Relaxed structures from a DFT study of the aqueous equilibrium [Zn(H2PO4)(H2O)5]⁺ ⇌ [Zn(HPO4)(H2O)5] + H⁺; ligand, in any protonation state: phosphate

They can include metastable forms and fragments. Learned potentials proposed many of the starting structures.

A dissolved species (12 H, 9 O, 1 P and 1 Zn atoms, charge +1, singlet), relaxed in B3LYP-D4 in a continuum of water:
23
pbc="F F F"
Zn -0.165 -0.591 -0.496
O 1.179 0.904 -0.068
P 0.855 2.124 0.763
O 0.777 1.549 2.27
O 2.081 3.145 0.748
O -0.373 2.897 0.415
O 1.429 -2.017 -0.472
O -1.508 -2.219 -0.844
O -1.765 0.821 -0.681
O -0.597 -0.886 1.607
O 0.146 -0.423 -2.604
H -2.551 0.583 -0.165
H 2.13 -1.81 0.167
H -0.163 -0.176 2.122
H -2.203 -2.318 -0.173
H -0.639 -0.15 -3.106
H 1.153 -2.926 -0.268
H 0.466 2.189 2.933
H -0.242 -1.717 1.961
H -1.447 1.683 -0.309
H 0.46 -1.234 -3.037
H -1.976 -2.175 -1.694
H 2.951 2.747 0.931

A dissolved species (10 H, 8 O, 1 P and 1 Zn atoms, charge +1, singlet), relaxed in B3LYP-D4 in a continuum of water:
20
pbc="F F F"
Zn 0.422 0.752 -0.428
O -0.887 0.313 1.069
P -1.623 -1.008 1.119
O -0.477 -2.061 1.542
O -2.337 -1.436 -0.119
O -2.68 -1.007 2.312
O 0.557 2.683 0.247
O -0.934 0.119 -1.852
O 1.725 1.309 -1.987
O 1.716 -0.716 0.262
H -0.742 -2.996 1.501
H -2.325 -0.745 3.179
H 0.361 2.811 1.19
H 1.371 3.182 0.066
H -0.563 -0.323 -2.633
H -1.553 -0.527 -1.42
H 2.608 1.604 -1.711
H 1.878 0.626 -2.661
H 2.268 -1.16 -0.402
H 1.218 -1.42 0.727

A dissolved species (12 H, 9 O, 1 P and 1 Zn atoms, charge +1, singlet), relaxed in B3LYP-D4 in a continuum of water:
23
pbc="F F F"
Zn -0.326 0.627 -0.415
O 1.234 -0.712 -0.438
P 1.665 -1.536 0.748
O 2.956 -2.338 0.259
O 0.496 -2.64 0.915
O 1.899 -0.835 2.048
O 0.888 2.255 -1.075
O 0.12 1.208 1.601
O -0.697 0.197 -2.475
O -1.693 -0.9 0.279
O -2.04 1.907 -0.455
H 3.452 -2.781 0.969
H 0.515 -3.124 1.758
H 0.623 2.638 -1.927
H 0.933 3.003 -0.458
H 0.771 0.558 1.968
H -0.65 1.173 2.191
H -1.615 0.339 -2.757
H -0.486 -0.716 -2.73
H -2.329 -1.185 -0.397
H -1.178 -1.699 0.512
H -1.837 2.851 -0.352
H -2.7 1.71 0.23

A dissolved species (12 H, 9 O, 1 P and 1 Zn atoms, charge +1, singlet), relaxed in B3LYP-D4 in a continuum of water:
23
pbc="F F F"
Zn -0.273 -0.552 -0.463
O 1.146 0.869 -0.017
P 0.876 2.104 0.808
O 0.767 1.537 2.316
O 2.148 3.067 0.796
O -0.316 2.93 0.455
O 1.266 -2.044 -0.445
O -1.713 -2.071 -0.884
O -1.848 0.896 -0.548
O -0.717 -0.834 1.639
O 0.045 -0.334 -2.572
H -1.466 1.764 -0.262
H 2.04 -1.78 0.079
H -0.255 -0.145 2.159
H -2.168 -2.415 -0.098
H -0.751 -0.447 -3.117
H 0.998 -2.908 -0.09
H 0.481 2.191 2.977
H -0.393 -1.68 1.986
H -2.193 1.039 -1.444
H 0.689 -0.966 -2.93
H -1.359 -2.853 -1.339
H 2.995 2.63 0.992

A dissolved species (10 H, 8 O, 1 P and 1 Zn atoms, charge +1, singlet), relaxed in B3LYP-D4 in a continuum of water:
20
pbc="F F F"
Zn 0.201 -0.378 0.857
O 0.478 -0.612 -1.148
P -0.479 -0.026 -2.163
O -0.096 -0.513 -3.631
O -1.933 -0.295 -1.961
O -0.152 1.552 -2.118
O 1.777 -1.646 1.199
O -1.774 -0.963 0.675
O -0.046 -0.307 2.946
O 0.323 1.696 0.721
H -2.407 -0.534 1.272
H 2.433 -1.704 0.485
H 0.743 -0.047 3.451
H 1.111 2.112 1.107
H 0.292 1.978 -0.217
H -0.753 0.286 3.25
H 2.279 -1.553 2.026
H 0.839 -0.401 -3.875
H -2.069 -0.759 -0.252
H -0.765 2.113 -2.624

A dissolved species (12 H, 9 O, 1 P and 1 Zn atoms, charge +1, singlet), relaxed in B3LYP-D4 in a continuum of water:
23
pbc="F F F"
Zn -0.751 0.147 -0.143
O 0.947 -0.844 -0.752
P 2.353 -0.36 -0.49
O 2.676 1.058 -0.827
O 2.569 -0.649 1.084
O 3.409 -1.283 -1.251
O -1.738 -1.734 0.112
O -0.055 0.187 1.91
O -2.493 1.156 0.581
O 0.146 2.049 -0.532
O -1.562 0.217 -2.119
H -0.554 -0.405 2.494
H -2.671 1.043 1.529
H -2.4 -1.75 0.823
H -1.778 1.111 -2.43
H 0.063 2.672 0.207
H 0.868 -0.135 1.937
H 3.393 -0.288 1.455
H -2.372 -0.303 -2.244
H -1.13 -2.465 0.311
H -3.32 0.913 0.133
H 1.118 1.903 -0.659
H 3.283 -2.24 -1.128

A dissolved species (12 H, 9 O, 1 P and 1 Zn atoms, charge +1, singlet), relaxed in B3LYP-D4 in a continuum of water:
23
pbc="F F F"
Zn -0.641 0.152 -0.235
O 1.014 -0.849 -0.892
P 2.423 -0.479 -0.465
O 2.813 0.949 -0.688
O 2.605 -0.911 1.068
O 3.495 -1.392 -1.209
O -1.655 -1.706 0.006
O 0.098 0.01 1.859
O -2.337 1.171 0.575
O 0.337 2.028 -0.458
O -1.476 0.352 -2.185
H 0.131 0.86 2.33
H -2.566 0.919 1.484
H -2.312 -1.728 0.721
H -1.659 1.269 -2.45
H 0.243 2.623 0.302
H -0.438 -0.576 2.419
H 1.805 -0.66 1.588
H -2.31 -0.127 -2.322
H -1.062 -2.457 0.175
H -3.155 1.061 0.063
H 1.308 1.839 -0.545
H 3.338 -2.35 -1.14

A dissolved species with 12 outer waters (36 H, 21 O, 1 P and 1 Zn atoms, charge +1, singlet), relaxed in B3LYP-D4 in a continuum of water:
59
pbc="F F F"
Zn -0.592 -0.862 -0.167
O 0.767 0.668 0.218
P 0.55 1.885 1.099
O 0.436 1.313 2.578
O 1.806 2.833 1.049
O -0.667 2.704 0.738
O 0.985 -2.335 -0.088
O -2.048 -2.328 -0.542
O -2.183 0.647 -0.32
O -0.977 -1.059 1.946
O -0.177 -0.717 -2.282
H -1.83 1.466 0.105
H 1.862 -1.886 -0.114
H -0.488 -0.357 2.421
H -2.914 -2.039 -0.166
H -0.752 -0.005 -2.678
H 0.926 -2.798 0.782
H 0.144 1.97 3.299
H -0.604 -1.919 2.248
H -2.269 0.888 -1.273
H -0.418 -1.539 -2.739
H -1.87 -3.234 -0.193
H 2.716 2.385 1.095
O -1.719 4.45 2.532
H -1.395 3.839 1.822
H -2.682 4.34 2.544
O -4.223 -1.02 0.499
H -5.001 -0.948 -0.074
H -3.658 -0.25 0.265
O 4.157 1.698 1.045
H 3.973 0.833 0.604
H 4.485 1.471 1.929
O -0.383 3.421 -1.988
H 0.567 3.204 -2.15
H -0.514 3.258 -1.028
O 0.496 -4.511 -1.731
H 0.795 -3.709 -1.244
H 1.277 -5.082 -1.786
O 0.136 -3.559 2.199
H 0.571 -4.077 2.892
H -0.412 -4.187 1.67
O -1.306 -4.839 0.28
H -1.901 -5.604 0.257
H -0.674 -4.944 -0.475
O 2.264 2.766 -2.435
H 2.631 3.221 -3.207
H 2.352 1.804 -2.639
O 3.111 -0.535 -0.215
H 3.158 -0.433 -1.19
H 2.289 -0.026 0.004
O -1.751 1.336 -2.924
H -2.264 1.52 -3.724
H -1.257 2.172 -2.683
O 2.433 0.038 -2.856
H 1.509 -0.283 -2.724
H 2.703 -0.283 -3.729
O -0.333 3.023 4.378
H -0.926 3.599 3.826
H -0.911 2.615 5.041

A dissolved species (9 H, 8 O, 1 P and 1 Zn atoms, singlet), relaxed in B3LYP-D4 in a continuum of water:
19
pbc="F F F"
Zn 0.667 0.324 0.108
O -1.207 0.769 -0.294
P -2.315 -0.305 -0.124
O -2.039 -1.189 1.083
O -2.077 -1.346 -1.392
O -3.694 0.275 -0.245
O 2.478 0.882 -0.684
O 0.697 -1.243 -1.383
O 0.491 -1.078 1.611
O 0.89 1.94 1.491
H 0.661 -0.715 2.495
H 2.696 1.828 -0.646
H 1.135 -2.061 -1.097
H 1.787 2.283 1.637
H 2.632 0.603 -1.602
H -2.388 -0.979 -2.236
H 0.351 2.715 1.262
H -0.515 -1.22 1.545
H -0.248 -1.481 -1.529

A dissolved species (7 H, 7 O, 1 P and 1 Zn atoms, singlet), relaxed in B3LYP-D4 in a continuum of water:
16
pbc="F F F"
Zn -0.203 0.391 -0.95
O 2.463 -1.495 1.899
P 1.078 -0.872 1.343
O 0.11 -2.039 1.284
O 1.384 -0.343 -0.094
O 0.65 0.284 2.234
O -1.399 -1.246 -0.743
O -0.219 1.127 -2.794
O -0.674 1.752 0.491
H -0.246 1.327 1.303
H -2.326 -1.072 -0.511
H -0.288 2.095 -2.876
H -0.883 0.755 -3.401
H -0.976 -1.701 0.053
H -1.618 1.862 0.691
H 3.146 -0.826 2.071

A dissolved species (9 H, 8 O, 1 P and 1 Zn atoms, singlet), relaxed in B3LYP-D4 in a continuum of water:
19
pbc="F F F"
Zn 0.555 0.495 0.099
O -1.356 0.783 -0.238
P -2.366 -0.383 -0.063
O -2.005 -1.239 1.142
O -2.048 -1.399 -1.334
O -3.792 0.075 -0.174
O 2.061 1.449 -0.919
O 0.702 -1.017 -1.447
O 0.522 -0.935 1.594
O 0.788 1.977 1.62
H -0.464 -1.185 1.525
H 2.742 1.888 -0.382
H -0.218 -1.356 -1.544
H 1.348 1.694 2.362
H 2.535 0.909 -1.573
H -2.412 -1.066 -2.172
H 1.143 2.838 1.342
H 1.02 -1.739 1.378
H 1.245 -1.787 -1.216

A dissolved species (9 H, 8 O, 1 P and 1 Zn atoms, singlet), relaxed in B3LYP-D4 in a continuum of water:
19
pbc="F F F"
Zn -0.006 -0.019 -0.792
O 1.504 -0.088 0.468
P 1.288 0.193 1.979
O 0.473 -1.14 2.533
O 2.582 0.298 2.731
O 0.275 1.31 2.186
O -0.575 -0.975 -2.518
O 1.051 1.304 -2.089
O -1.19 1.441 0.063
O -0.991 -1.651 0.227
H 1.061 -1.904 2.661
H -0.73 -0.43 -3.308
H -1.342 -1.567 -2.442
H 1.499 2.015 -1.601
H 0.516 1.753 -2.764
H -2.1 1.153 0.24
H -0.725 1.491 0.969
H -1.953 -1.56 0.309
H -0.638 -1.625 1.147

A dissolved species (7 H, 7 O, 1 P and 1 Zn atoms, singlet), relaxed in B3LYP-D4 in a continuum of water:
16
pbc="F F F"
Zn 0.188 -0.399 -0.209
O 0.495 1.711 -0.406
P -1.026 1.954 -0.381
O -1.627 0.519 -0.296
O -1.614 2.823 -1.453
O -1.277 2.67 1.064
O 1.391 -0.883 -1.802
O 1.248 -0.591 1.547
O -0.556 -2.354 -0.161
H -2.158 3.072 1.139
H 2.108 -0.253 -1.982
H 1.803 -1.763 -1.793
H 1.383 0.244 2.027
H 0.887 -1.217 2.197
H -1.323 -2.482 0.422
H 0.078 -3.048 0.088

A dissolved species (9 H, 8 O, 1 P and 1 Zn atoms, singlet), relaxed in B3LYP-D4 in a continuum of water:
19
pbc="F F F"
Zn -0.036 -0.688 0.39
O -0.421 1.115 1.076
P -0.024 2.37 0.264
O -1.15 2.302 -0.951
O -0.215 3.654 1.019
O 1.338 2.195 -0.403
O 1.671 -0.346 -0.731
O -1.322 -0.41 -1.325
O 1.22 -1.353 1.975
O -1.242 -2.3 0.817
H -1.366 0.57 -1.432
H 1.664 0.675 -0.707
H 0.855 -2.021 2.578
H -0.804 -3.116 1.111
H -1.852 -2.558 0.105
H 2.076 -1.706 1.682
H 1.58 -0.595 -1.665
H -1.005 2.967 -1.643
H -0.967 -0.754 -2.16

A dissolved species (11 H, 9 O, 1 P and 1 Zn atoms, singlet), relaxed in B3LYP-D4 in a continuum of water:
22
pbc="F F F"
Zn -0.399 -0.365 0.273
O 0.447 1.469 0.365
P 1.676 1.778 -0.519
O 2.136 3.298 -0.159
O 1.304 1.723 -1.996
O 2.869 0.921 -0.13
O -2.382 0.497 0.337
O -0.567 -0.578 2.416
O -1.288 -2.311 0.061
O -0.388 -0.319 -1.89
O 1.533 -1.311 0.448
H -1.467 -0.744 2.74
H 0.006 -1.108 -2.292
H -3.006 0.085 -0.282
H 2.179 -0.572 0.241
H -1.678 -2.651 0.883
H -0.027 -1.301 2.775
H 1.687 -1.995 -0.222
H -2.368 1.437 0.093
H 0.24 0.437 -2.098
H 1.493 3.967 -0.446
H -2 -2.358 -0.598

A dissolved species (9 H, 8 O, 1 P and 1 Zn atoms, singlet), relaxed in B3LYP-D4 in a continuum of water:
19
pbc="F F F"
Zn -0.631 0.427 0.142
O 1.362 0.525 -0.11
P 2.084 -0.819 -0.377
O 1.948 -1.757 0.81
O 3.672 -0.486 -0.458
O 1.635 -1.399 -1.713
O -0.464 -1.038 1.623
O -2.718 0.447 0.498
O -0.763 2.486 0.312
O -0.842 -0.491 -1.711
H 3.914 0.035 -1.241
H 0.466 -1.4 1.487
H -0.504 -0.699 2.531
H -3.123 -0.436 0.522
H -3.241 0.955 -0.144
H -1.41 2.839 0.945
H 0.077 2.933 0.507
H -1.514 -1.19 -1.755
H 0.052 -0.932 -1.867

A dissolved species (11 H, 9 O, 1 P and 1 Zn atoms, singlet), relaxed in B3LYP-D4 in a continuum of water:
22
pbc="F F F"
Zn -0.427 -0.365 0.171
O 0.32 1.512 0.249
P 1.543 1.871 -0.626
O 1.835 3.454 -0.384
O 1.219 1.767 -2.107
O 2.768 1.08 -0.185
O -2.455 0.362 0.065
O -0.663 -0.516 2.315
O -1.27 -2.341 0.019
O -0.314 -0.411 -1.994
O 1.547 -1.203 0.39
H 0.03 -1.049 2.738
H 0.219 0.411 -2.211
H -2.574 1.225 0.494
H 2.155 -0.428 0.191
H -1.009 -2.805 -0.793
H -1.501 -0.904 2.615
H 1.752 -1.879 -0.275
H -3.121 -0.219 0.467
H -1.184 -0.279 -2.401
H 2.143 3.648 0.517
H -1.014 -2.934 0.744

A dissolved species (11 H, 9 O, 1 P and 1 Zn atoms, singlet), relaxed in B3LYP-D4 in a continuum of water:
22
pbc="F F F"
Zn 0.304 -0.502 0.156
O -0.566 0.968 -0.929
P -1.07 2.234 -0.199
O -1.67 3.221 -1.346
O -2.191 1.882 0.771
O 0.079 3.016 0.415
O 1.962 -0.71 -1.23
O 1.482 0.917 1.283
O 1.218 -2.086 1.277
O -0.819 -2.036 -0.889
O -1.231 -0.421 1.668
H -2.479 2.875 -1.757
H 2.018 -1.578 -1.662
H 1.902 -0.07 -1.958
H 2.411 0.925 1.005
H 1.103 1.805 1.017
H 0.675 -2.888 1.349
H 2.07 -2.386 0.922
H -0.287 -2.758 -1.261
H -1.313 -1.67 -1.641
H -1.862 -1.151 1.58
H -1.737 0.414 1.429
